Relaxed structures from a DFT study of Zn on Pt's site at the coherent twin boundary on (111) in Pt (Fm-3m)

They can include metastable forms and reference structures, such as a clean host or a free molecule. Learned potentials proposed many of the starting structures, and made any amorphous part.

A guest at one site (Pt191Zn), relaxed in r2SCAN:
192
Lattice="8.3613 -4.8274 0 0 9.6548 0 0 0 36.4897" pbc="T T T"
Pt 5.574 -3.218 2.239
Pt 1.395 -0.802 2.25
Pt 4.179 -0.802 2.25
Pt 6.964 -0.803 2.236
Pt 0.003 1.609 2.25
Pt 5.571 1.609 2.25
Pt 1.395 4.02 2.25
Pt 4.18 4.02 2.25
Pt 6.971 4.025 2.236
Pt 0 6.437 2.239
Pt 2.787 6.433 2.236
Pt 2.787 1.609 2.269
Pt 5.576 -1.61 4.516
Pt 8.359 -1.608 4.514
Pt 1.394 0.805 4.549
Pt 4.18 0.805 4.549
Pt 6.969 0.803 4.516
Pt 2.787 3.217 4.549
Pt 5.576 3.219 4.514
Pt 8.359 3.218 4.516
Pt 1.394 5.634 4.516
Pt 4.18 5.634 4.516
Pt 6.966 5.63 4.516
Pt 2.787 8.043 4.514
Pt 4.184 -2.395 6.789
Pt 6.982 -2.426 6.789
Pt 2.787 0.02 6.833
Pt 5.592 -0.011 6.792
Pt 1.41 2.404 6.833
Pt 4.164 2.404 6.833
Pt 6.953 2.401 6.789
Pt 0.018 4.821 6.789
Pt 2.787 4.848 6.792
Pt 5.556 4.821 6.789
Pt 8.343 4.817 6.792
Pt 1.39 7.26 6.789
Pt 5.574 -3.218 9.085
Pt 1.4 -0.772 9.085
Pt 4.174 -0.772 9.085
Pt 6.981 -0.812 9.085
Pt 0.031 1.598 9.085
Zn 2.787 1.609 9.085
Pt 5.543 1.598 9.085
Pt 1.418 4.001 9.085
Pt 4.156 4.001 9.085
Pt 6.955 4.015 9.085
Pt 0 6.437 9.085
Pt 2.787 6.452 9.085
Pt 2.787 0.02 11.337
Pt 1.41 2.404 11.337
Pt 4.164 2.404 11.337
Pt 4.184 -2.395 11.381
Pt 6.982 -2.426 11.381
Pt 5.592 -0.011 11.379
Pt 6.953 2.401 11.381
Pt 0.018 4.821 11.381
Pt 2.787 4.848 11.379
Pt 5.556 4.821 11.381
Pt 8.343 4.817 11.379
Pt 1.39 7.26 11.381
Pt 1.394 0.805 13.622
Pt 4.18 0.805 13.622
Pt 2.787 3.217 13.622
Pt 5.576 -1.61 13.655
Pt 8.359 -1.608 13.657
Pt 6.969 0.803 13.655
Pt 5.576 3.219 13.657
Pt 8.359 3.218 13.655
Pt 1.394 5.634 13.655
Pt 4.18 5.634 13.655
Pt 6.966 5.63 13.655
Pt 2.787 8.043 13.657
Pt 5.574 -3.218 15.931
Pt 1.395 -0.802 15.921
Pt 4.179 -0.802 15.921
Pt 6.964 -0.803 15.935
Pt 0.003 1.609 15.921
Pt 2.787 1.609 15.902
Pt 5.571 1.609 15.921
Pt 1.395 4.02 15.921
Pt 4.18 4.02 15.921
Pt 6.971 4.025 15.935
Pt 0 6.437 15.931
Pt 2.787 6.433 15.935
Pt 4.181 -2.412 18.206
Pt 6.969 -2.415 18.206
Pt 0 0 18.201
Pt 2.787 0.001 18.194
Pt 5.574 0 18.201
Pt 1.395 2.413 18.194
Pt 4.18 2.413 18.194
Pt 6.967 2.413 18.206
Pt 0.001 4.827 18.206
Pt 2.787 4.828 18.201
Pt 5.573 4.827 18.206
Pt 1.393 7.242 18.206
Pt 6.967 -4.024 20.482
Pt 2.787 -1.608 20.48
Pt 5.575 -1.609 20.482
Pt 1.393 0.804 20.472
Pt 4.181 0.804 20.472
Pt 6.968 0.804 20.482
Pt 0.001 3.218 20.48
Pt 2.787 3.218 20.472
Pt 5.573 3.218 20.48
Pt 1.394 5.633 20.482
Pt 4.18 5.633 20.482
Pt -0.001 8.046 20.482
Pt 2.787 1.609 22.749
Pt 5.574 -3.218 22.758
Pt 1.393 -0.803 22.754
Pt 4.181 -0.803 22.754
Pt 6.969 -0.805 22.757
Pt 0.001 1.608 22.754
Pt 5.573 1.608 22.754
Pt 1.395 4.022 22.754
Pt 4.179 4.022 22.754
Pt 6.966 4.022 22.757
Pt 0 6.437 22.758
Pt 2.787 6.438 22.757
Pt 4.181 -2.413 25.028
Pt 6.968 -2.414 25.028
Pt 0 0 25.027
Pt 2.787 0.001 25.026
Pt 5.574 0 25.027
Pt 1.394 2.413 25.026
Pt 4.18 2.413 25.026
Pt 6.967 2.413 25.028
Pt 0.001 4.827 25.028
Pt 2.787 4.827 25.027
Pt 5.573 4.827 25.028
Pt 1.393 7.242 25.028
Pt 6.968 -4.023 27.33
Pt 2.787 -1.609 27.33
Pt 5.574 -1.609 27.33
Pt 1.394 0.805 27.33
Pt 4.181 0.805 27.33
Pt 6.968 0.805 27.33
Pt 0 3.218 27.33
Pt 2.787 3.218 27.33
Pt 5.574 3.218 27.33
Pt 1.393 5.632 27.33
Pt 4.181 5.632 27.33
Pt 0 8.046 27.33
Pt 4.181 -2.413 29.632
Pt 6.968 -2.414 29.632
Pt 0 0 29.633
Pt 2.787 0.001 29.635
Pt 5.574 0 29.633
Pt 1.394 2.413 29.635
Pt 4.18 2.413 29.635
Pt 6.967 2.413 29.632
Pt 0.001 4.827 29.632
Pt 2.787 4.827 29.633
Pt 5.573 4.827 29.632
Pt 1.393 7.242 29.632
Pt 5.574 -3.218 31.902
Pt 1.393 -0.803 31.907
Pt 4.181 -0.803 31.907
Pt 6.969 -0.805 31.903
Pt 0.001 1.608 31.907
Pt 2.787 1.609 31.911
Pt 5.573 1.608 31.907
Pt 1.395 4.022 31.907
Pt 4.179 4.022 31.907
Pt 6.966 4.022 31.903
Pt 0 6.437 31.902
Pt 2.787 6.438 31.903
Pt 6.967 -4.024 34.178
Pt 2.787 -1.608 34.181
Pt 5.575 -1.609 34.178
Pt 1.393 0.804 34.188
Pt 4.181 0.804 34.188
Pt 6.968 0.804 34.178
Pt 0.001 3.218 34.181
Pt 2.787 3.218 34.188
Pt 5.573 3.218 34.181
Pt 1.394 5.633 34.178
Pt 4.18 5.633 34.178
Pt -0.001 8.046 34.178
Pt 4.181 -2.412 36.454
Pt 6.969 -2.415 36.454
Pt 0 0 36.459
Pt 2.787 0.001 36.466
Pt 5.574 0 36.459
Pt 1.395 2.413 36.466
Pt 4.18 2.413 36.466
Pt 6.967 2.413 36.454
Pt 0.001 4.827 36.454
Pt 2.787 4.828 36.459
Pt 5.573 4.827 36.454
Pt 1.393 7.242 36.454

A guest at one site (Pt191Zn), relaxed in r2SCAN:
192
Lattice="8.3613 -4.8274 0 0 9.6548 0 0 0 36.4897" pbc="T T T"
Pt 5.571 -3.216 2.239
Pt 4.183 -0.806 2.242
Pt 6.968 -0.802 2.242
Pt 2.791 1.611 2.239
Pt 5.572 1.608 2.242
Pt 1.393 4.025 2.242
Pt 4.179 4.022 2.242
Pt 0 6.433 2.239
Pt 2.789 6.436 2.242
Pt 1.393 -0.804 2.272
Pt 0 1.609 2.272
Pt 6.968 4.023 2.272
Pt 2.804 -1.619 4.52
Pt 5.596 -1.618 4.519
Pt 4.162 0.79 4.519
Pt 6.964 0.828 4.519
Pt 0 3.238 4.52
Pt 2.765 3.209 4.519
Pt 5.557 3.209 4.52
Pt 4.199 5.617 4.519
Pt 1.397 5.656 4.519
Pt 6.989 -4.035 4.557
Pt 1.372 0.792 4.557
Pt 0 8.07 4.557
Pt 4.187 -2.417 6.779
Pt 6.986 -2.44 6.786
Zn 0 0 6.82
Pt 2.755 -0.003 6.786
Pt 5.574 0 6.775
Pt 1.375 2.388 6.786
Pt 4.175 2.41 6.779
Pt 6.981 2.443 6.786
Pt 0 4.834 6.779
Pt 2.787 4.827 6.775
Pt 5.606 4.824 6.786
Pt 1.38 7.27 6.786
Pt 5.563 -3.212 9.08
Pt 1.391 -0.803 9.059
Pt 4.171 -0.793 9.072
Pt 6.962 -0.819 9.072
Pt 0 1.606 9.059
Pt 2.799 1.616 9.08
Pt 5.589 1.612 9.072
Pt 1.399 4.008 9.072
Pt 4.19 4.035 9.072
Pt 6.971 4.025 9.059
Pt 0 6.423 9.08
Pt 2.772 6.439 9.072
Pt 4.174 -2.41 11.375
Pt 6.965 -2.418 11.38
Pt 0 0 11.364
Pt 2.785 0.005 11.38
Pt 5.574 0 11.377
Pt 1.396 2.409 11.38
Pt 4.188 2.418 11.375
Pt 6.973 2.413 11.38
Pt 0 4.819 11.375
Pt 2.787 4.827 11.377
Pt 5.577 4.832 11.38
Pt 1.388 7.241 11.38
Pt 6.968 -4.023 13.649
Pt 2.787 -1.609 13.649
Pt 1.393 0.804 13.649
Pt 0 3.218 13.649
Pt 5.575 3.219 13.649
Pt 0 8.046 13.649
Pt 5.572 -1.609 13.653
Pt 4.182 0.806 13.653
Pt 6.968 0.802 13.653
Pt 2.79 3.219 13.653
Pt 1.393 5.63 13.653
Pt 4.179 5.634 13.653
Pt 5.574 -3.218 15.928
Pt 1.393 -0.805 15.924
Pt 4.18 -0.805 15.928
Pt 6.968 -0.805 15.928
Pt 0 1.609 15.924
Pt 2.787 1.609 15.928
Pt 5.574 1.609 15.928
Pt 1.393 4.022 15.928
Pt 4.181 4.023 15.928
Pt 6.968 4.023 15.924
Pt 0 6.436 15.928
Pt 2.787 6.437 15.928
Pt 4.181 -2.414 18.205
Pt 6.968 -2.414 18.203
Pt 0 0 18.202
Pt 2.787 0 18.203
Pt 5.574 0 18.205
Pt 1.393 2.414 18.203
Pt 4.18 2.413 18.205
Pt 6.968 2.414 18.203
Pt 0 4.828 18.205
Pt 2.787 4.827 18.205
Pt 5.574 4.827 18.203
Pt 1.394 7.241 18.203
Pt 6.968 -4.023 20.48
Pt 2.787 -1.609 20.481
Pt 5.575 -1.609 20.481
Pt 1.393 0.804 20.48
Pt 4.18 0.804 20.481
Pt 6.968 0.805 20.481
Pt 0 3.218 20.481
Pt 2.787 3.218 20.481
Pt 5.574 3.218 20.481
Pt 1.394 5.632 20.481
Pt 4.181 5.632 20.481
Pt 0 8.046 20.48
Pt 5.574 -3.218 22.756
Pt 1.393 -0.805 22.756
Pt 4.18 -0.805 22.756
Pt 6.968 -0.805 22.756
Pt 0 1.609 22.756
Pt 2.787 1.609 22.756
Pt 5.574 1.609 22.756
Pt 1.393 4.023 22.756
Pt 4.181 4.023 22.756
Pt 6.968 4.023 22.756
Pt 0 6.437 22.756
Pt 2.787 6.437 22.756
Pt 4.18 -2.414 25.028
Pt 6.968 -2.414 25.029
Pt 0 0 25.03
Pt 2.786 0 25.029
Pt 5.574 0 25.028
Pt 1.393 2.413 25.029
Pt 4.181 2.414 25.028
Pt 6.968 2.414 25.029
Pt 0 4.827 25.028
Pt 2.787 4.827 25.028
Pt 5.575 4.827 25.029
Pt 1.393 7.242 25.029
Pt 6.967 -4.023 27.334
Pt 2.787 -1.609 27.332
Pt 5.574 -1.609 27.33
Pt 1.394 0.805 27.334
Pt 4.181 0.805 27.33
Pt 6.968 0.804 27.33
Pt 0 3.218 27.332
Pt 2.787 3.218 27.33
Pt 5.574 3.218 27.332
Pt 1.394 5.632 27.33
Pt 4.18 5.632 27.33
Pt 0 8.045 27.334
Pt 4.182 -2.415 29.632
Pt 6.969 -2.414 29.635
Pt 0 0 29.639
Pt 2.786 -0.001 29.635
Pt 5.574 0 29.63
Pt 1.392 2.414 29.635
Pt 4.179 2.413 29.632
Pt 6.967 2.415 29.635
Pt 0 4.829 29.632
Pt 2.787 4.827 29.63
Pt 5.575 4.826 29.635
Pt 1.394 7.242 29.635
Pt 5.575 -3.219 31.905
Pt 1.394 -0.805 31.913
Pt 4.181 -0.805 31.903
Pt 6.968 -0.804 31.903
Pt 0 1.61 31.913
Pt 2.786 1.609 31.905
Pt 5.573 1.609 31.903
Pt 1.393 4.024 31.903
Pt 4.18 4.022 31.903
Pt 6.967 4.023 31.913
Pt 0 6.438 31.905
Pt 2.788 6.437 31.903
Pt 6.969 -4.024 34.188
Pt 2.788 -1.61 34.182
Pt 5.576 -1.609 34.177
Pt 1.392 0.804 34.188
Pt 4.18 0.803 34.177
Pt 6.967 0.806 34.177
Pt 0 3.219 34.182
Pt 2.785 3.218 34.177
Pt 5.573 3.218 34.182
Pt 1.394 5.634 34.177
Pt 4.182 5.631 34.177
Pt 0 8.047 34.188
Pt 4.177 -2.412 36.449
Pt 4.184 2.416 36.449
Pt 0 4.824 36.449
Pt 6.969 -2.417 36.462
Pt 0 0 36.48
Pt 2.784 0.001 36.462
Pt 5.574 0 36.453
Pt 1.393 2.411 36.462
Pt 6.97 2.416 36.462
Pt 2.787 4.827 36.453
Pt 5.577 4.828 36.462
Pt 1.392 7.243 36.462

A guest at one site (Pt191Zn), relaxed in r2SCAN:
192
Lattice="8.3613 -4.8274 0 0 9.6548 0 0 0 36.4897" pbc="T T T"
Pt 4.196 -0.814 2.246
Pt 6.987 -0.812 2.248
Pt 5.558 1.596 2.248
Pt 8.358 1.63 2.248
Pt 1.394 4.041 2.246
Pt 4.161 4.016 2.248
Pt 6.952 4.014 2.246
Pt 5.59 6.423 2.248
Pt 2.791 6.457 2.248
Pt 1.394 -0.784 2.276
Pt 0.018 1.599 2.276
Pt 2.769 1.599 2.276
Pt 6.999 -4.023 4.513
Pt 2.771 -1.582 4.513
Pt 5.574 -1.609 4.514
Zn 1.394 0.805 4.513
Pt 4.149 0.805 4.513
Pt 6.968 0.805 4.514
Pt 0.016 3.191 4.513
Pt 2.772 3.191 4.513
Pt 5.575 3.219 4.514
Pt 1.394 5.631 4.514
Pt 4.181 5.632 4.514
Pt 0.016 8.073 4.513
Pt 0.019 0.011 6.747
Pt 2.768 0.011 6.747
Pt 1.394 2.392 6.747
Pt 6.952 -2.405 6.778
Pt 5.558 0.014 6.776
Pt 8.358 -0.021 6.776
Pt 4.196 2.423 6.778
Pt 6.988 2.421 6.776
Pt 2.791 4.806 6.776
Pt 5.591 4.841 6.776
Pt 1.394 7.223 6.778
Pt 4.16 7.248 6.776
Pt 1.394 -0.801 9.053
Pt 4.198 -0.815 9.087
Pt 6.976 -0.805 9.083
Pt 0.003 1.607 9.053
Pt 2.784 1.607 9.053
Pt 5.569 1.602 9.083
Pt 8.358 1.617 9.083
Pt 1.394 4.043 9.087
Pt 4.172 4.022 9.083
Pt 6.95 4.013 9.087
Pt 2.791 6.444 9.083
Pt 5.579 6.429 9.083
Pt 4.184 -2.415 11.388
Pt 6.973 -2.417 11.379
Pt 0.001 0 11.367
Pt 2.786 0 11.367
Pt 5.577 -0.002 11.388
Pt 1.394 2.413 11.367
Pt 4.175 2.411 11.379
Pt 6.964 2.412 11.388
Pt 0.001 4.831 11.388
Pt 2.786 4.831 11.388
Pt 5.571 4.825 11.388
Pt 1.394 7.247 11.379
Pt 1.394 0.805 13.642
Pt 6.969 -4.024 13.651
Pt 2.787 -1.607 13.651
Pt 5.576 -1.61 13.658
Pt 4.179 0.804 13.651
Pt 6.968 0.805 13.657
Pt 0.002 3.217 13.651
Pt 2.785 3.217 13.651
Pt 5.572 3.217 13.658
Pt 1.394 5.634 13.658
Pt 4.181 5.632 13.657
Pt 0 8.048 13.651
Pt 5.575 -3.218 15.93
Pt 1.394 -0.804 15.925
Pt 4.18 -0.804 15.928
Pt 6.968 -0.805 15.93
Pt 0.001 1.609 15.925
Pt 2.786 1.609 15.925
Pt 5.574 1.609 15.93
Pt 1.394 4.022 15.928
Pt 4.18 4.023 15.93
Pt 6.969 4.023 15.928
Pt 0 6.437 15.93
Pt 2.787 6.437 15.93
Pt 4.181 -2.414 18.206
Pt 6.968 -2.414 18.206
Pt 0 0 18.204
Pt 2.787 0 18.204
Pt 5.574 0 18.206
Pt 1.394 2.413 18.204
Pt 4.18 2.413 18.206
Pt 6.968 2.414 18.206
Pt 0 4.827 18.206
Pt 2.787 4.827 18.206
Pt 5.574 4.827 18.206
Pt 1.394 7.242 18.206
Pt 6.968 -4.023 20.482
Pt 2.787 -1.609 20.482
Pt 5.575 -1.609 20.482
Pt 1.394 0.805 20.481
Pt 4.18 0.804 20.482
Pt 6.968 0.805 20.483
Pt 0 3.218 20.482
Pt 2.787 3.218 20.482
Pt 5.574 3.218 20.482
Pt 1.394 5.632 20.482
Pt 4.181 5.632 20.483
Pt 0 8.046 20.482
Pt 5.575 -3.218 22.758
Pt 1.394 -0.804 22.758
Pt 4.181 -0.805 22.758
Pt 6.968 -0.805 22.758
Pt 0 1.609 22.758
Pt 2.787 1.609 22.758
Pt 5.574 1.609 22.758
Pt 1.394 4.023 22.758
Pt 4.18 4.023 22.758
Pt 6.968 4.023 22.758
Pt 0 6.437 22.758
Pt 2.787 6.437 22.758
Pt 4.18 -2.413 25.029
Pt 6.968 -2.414 25.03
Pt 0 0 25.031
Pt 2.787 0 25.031
Pt 5.574 0 25.029
Pt 1.394 2.413 25.031
Pt 4.18 2.413 25.03
Pt 6.968 2.414 25.029
Pt 0 4.827 25.029
Pt 2.787 4.827 25.029
Pt 5.575 4.827 25.029
Pt 1.394 7.242 25.03
Pt 6.968 -4.023 27.333
Pt 2.788 -1.609 27.333
Pt 5.575 -1.61 27.331
Pt 1.394 0.805 27.337
Pt 4.18 0.804 27.333
Pt 6.968 0.805 27.329
Pt 0.001 3.218 27.333
Pt 2.786 3.218 27.333
Pt 5.573 3.218 27.331
Pt 1.394 5.633 27.331
Pt 4.181 5.632 27.329
Pt 0 8.046 27.333
Pt 4.181 -2.414 29.632
Pt 6.968 -2.414 29.634
Pt 0 0 29.64
Pt 2.787 0 29.64
Pt 5.574 -0.001 29.632
Pt 1.394 2.414 29.64
Pt 4.18 2.413 29.634
Pt 6.967 2.414 29.632
Pt 0 4.828 29.632
Pt 2.787 4.828 29.632
Pt 5.574 4.827 29.632
Pt 1.394 7.242 29.634
Pt 5.575 -3.219 31.903
Pt 1.394 -0.803 31.913
Pt 4.181 -0.805 31.908
Pt 6.969 -0.805 31.903
Pt 0.001 1.609 31.913
Pt 2.786 1.609 31.913
Pt 5.574 1.608 31.903
Pt 1.394 4.023 31.908
Pt 4.179 4.023 31.903
Pt 6.967 4.023 31.908
Pt -0.001 6.438 31.903
Pt 2.788 6.438 31.903
Pt 6.97 -4.022 34.185
Pt 2.785 -1.607 34.185
Pt 5.571 -1.607 34.174
Pt 1.394 0.805 34.201
Pt 4.178 0.805 34.185
Pt 6.968 0.805 34.179
Pt 0.001 3.216 34.185
Pt 2.786 3.216 34.185
Pt 5.578 3.22 34.174
Pt 1.394 5.628 34.174
Pt 4.181 5.632 34.179
Pt 0.002 8.048 34.185
Pt 4.182 -2.415 36.457
Pt 6.963 -2.411 36.452
Pt 0 0 36.482
Pt 2.787 0 36.482
Pt 5.576 -0.001 36.457
Pt 1.394 2.413 36.482
Pt 4.186 2.417 36.452
Pt 6.966 2.413 36.457
Pt 0 4.829 36.457
Pt 2.787 4.829 36.457
Pt 5.573 4.827 36.457
Pt 1.394 7.235 36.452

A guest at one site (Pt191Zn), relaxed in r2SCAN:
192
Lattice="8.3613 -4.8274 0 0 9.6548 0 0 0 36.4897" pbc="T T T"
Pt 2.787 0.02 -0.001
Pt 1.411 2.403 -0.001
Pt 4.163 2.403 -0.001
Pt 5.574 -3.218 2.239
Pt 1.41 -0.778 2.239
Pt 4.164 -0.778 2.239
Pt 6.967 -0.804 2.239
Pt 0.032 1.61 2.239
Zn 2.787 1.609 2.236
Pt 5.543 1.61 2.239
Pt 1.409 3.995 2.239
Pt 4.165 3.995 2.239
Pt 6.968 4.023 2.239
Pt 0 6.437 2.239
Pt 2.787 6.436 2.239
Pt 6.985 -4.009 4.505
Pt 5.554 -1.601 4.505
Pt 8.345 -1.6 4.507
Pt 1.413 0.816 4.475
Pt 4.162 0.816 4.475
Pt 6.951 0.818 4.505
Pt 2.787 3.196 4.475
Pt 5.59 3.227 4.507
Pt 1.39 5.61 4.505
Pt 4.184 5.61 4.505
Pt 2.787 8.027 4.507
Pt 0.02 8.054 4.505
Pt 6.966 -2.412 6.78
Pt 2.787 0 6.756
Pt 5.578 -0.002 6.785
Pt 8.359 0.001 6.78
Pt 1.393 2.414 6.756
Pt 4.181 2.414 6.756
Pt 6.97 2.415 6.78
Pt 2.787 4.831 6.785
Pt 5.576 4.829 6.78
Pt 8.358 4.825 6.785
Pt 1.394 7.239 6.78
Pt 4.18 7.239 6.78
Pt 5.574 -3.218 9.082
Pt 1.392 -0.801 9.078
Pt 4.182 -0.801 9.078
Pt 6.975 -0.809 9.088
Pt 0.002 1.606 9.078
Pt 2.787 1.609 9.062
Pt 5.572 1.606 9.078
Pt 1.397 4.023 9.078
Pt 4.177 4.023 9.078
Pt 6.961 4.019 9.088
Pt 0 6.437 9.082
Pt 2.787 6.445 9.088
Pt 4.181 -2.412 11.384
Pt 6.969 -2.415 11.384
Pt 0 0 11.384
Pt 2.787 0.001 11.377
Pt 5.574 0 11.384
Pt 1.395 2.413 11.377
Pt 4.179 2.413 11.377
Pt 6.967 2.413 11.384
Pt 0.002 4.827 11.384
Pt 2.787 4.828 11.384
Pt 5.573 4.827 11.384
Pt 1.393 7.243 11.384
Pt 6.968 -4.022 13.655
Pt 2.787 -1.609 13.655
Pt 5.573 -1.609 13.655
Pt 1.394 0.805 13.652
Pt 4.18 0.805 13.652
Pt 6.967 0.805 13.655
Pt 0 3.218 13.655
Pt 2.787 3.217 13.652
Pt 5.574 3.218 13.655
Pt 1.393 5.631 13.655
Pt 4.181 5.631 13.655
Pt 0.001 8.046 13.655
Pt 5.574 -3.218 15.929
Pt 1.394 -0.804 15.929
Pt 4.18 -0.804 15.929
Pt 6.968 -0.805 15.93
Pt 0 1.609 15.929
Pt 2.787 1.609 15.928
Pt 5.574 1.609 15.929
Pt 1.394 4.023 15.929
Pt 4.18 4.023 15.929
Pt 6.968 4.023 15.93
Pt 0 6.437 15.929
Pt 2.787 6.436 15.93
Pt 4.181 -2.414 18.207
Pt 6.968 -2.414 18.207
Pt 0 0 18.206
Pt 2.787 0 18.206
Pt 5.574 0 18.206
Pt 1.394 2.414 18.206
Pt 4.181 2.414 18.206
Pt 6.968 2.414 18.207
Pt 0 4.827 18.207
Pt 2.787 4.827 18.206
Pt 5.574 4.827 18.207
Pt 1.393 7.241 18.207
Pt 6.968 -4.023 20.483
Pt 2.787 -1.609 20.484
Pt 5.574 -1.609 20.483
Pt 1.394 0.805 20.484
Pt 4.181 0.805 20.484
Pt 6.968 0.804 20.483
Pt 0 3.218 20.484
Pt 2.787 3.218 20.484
Pt 5.574 3.218 20.484
Pt 1.394 5.632 20.483
Pt 4.18 5.632 20.483
Pt 0 8.046 20.483
Pt 5.574 -3.218 22.758
Pt 1.394 -0.804 22.759
Pt 4.181 -0.804 22.759
Pt 6.968 -0.805 22.758
Pt 0 1.609 22.759
Pt 2.787 1.609 22.761
Pt 5.574 1.609 22.759
Pt 1.394 4.023 22.759
Pt 4.18 4.023 22.759
Pt 6.968 4.023 22.758
Pt 0 6.437 22.758
Pt 2.787 6.437 22.758
Pt 4.18 -2.414 25.03
Pt 6.968 -2.413 25.03
Pt 0.002 0.001 25.032
Pt 2.787 0.001 25.034
Pt 5.573 0.001 25.032
Pt 1.394 2.413 25.034
Pt 4.18 2.413 25.034
Pt 6.968 2.414 25.03
Pt 0 4.827 25.03
Pt 2.787 4.826 25.032
Pt 5.575 4.827 25.03
Pt 1.394 7.241 25.03
Pt 6.968 -4.023 27.331
Pt 2.787 -1.609 27.333
Pt 5.574 -1.609 27.331
Pt 1.393 0.804 27.34
Pt 4.181 0.804 27.34
Pt 6.968 0.804 27.331
Pt 0 3.218 27.333
Pt 2.787 3.219 27.34
Pt 5.574 3.218 27.333
Pt 1.394 5.632 27.331
Pt 4.181 5.632 27.331
Pt 0 8.046 27.331
Pt 4.181 -2.412 29.633
Pt 6.969 -2.415 29.633
Pt 0 0 29.637
Pt 2.787 0.001 29.641
Pt 5.575 0 29.637
Pt 1.394 2.413 29.641
Pt 4.18 2.413 29.641
Pt 6.967 2.412 29.633
Pt 0.002 4.827 29.633
Pt 2.787 4.828 29.637
Pt 5.573 4.827 29.633
Pt 1.393 7.242 29.633
Pt 5.574 -3.218 31.904
Pt 1.396 -0.802 31.911
Pt 4.179 -0.802 31.911
Pt 6.964 -0.802 31.9
Pt 0.003 1.61 31.911
Pt 2.787 1.609 31.926
Pt 5.571 1.61 31.911
Pt 1.394 4.02 31.911
Pt 4.18 4.02 31.911
Pt 6.972 4.025 31.9
Pt 0 6.437 31.904
Pt 2.787 6.432 31.9
Pt 5.575 -1.61 34.181
Pt 8.356 -1.606 34.176
Pt 1.394 0.805 34.205
Pt 4.18 0.805 34.205
Pt 6.969 0.804 34.181
Pt 2.787 3.218 34.205
Pt 5.58 3.221 34.176
Pt 8.36 3.217 34.181
Pt 1.393 5.633 34.181
Pt 4.181 5.633 34.181
Pt 6.966 5.632 34.181
Pt 2.787 8.039 34.176
Pt 4.184 -2.394 36.461
Pt 6.983 -2.427 36.461
Pt 5.589 -0.009 36.459
Pt 6.952 2.401 36.461
Pt 0.019 4.82 36.461
Pt 2.787 4.845 36.459
Pt 5.555 4.82 36.461
Pt 8.346 4.819 36.459
Pt 1.39 7.261 36.461
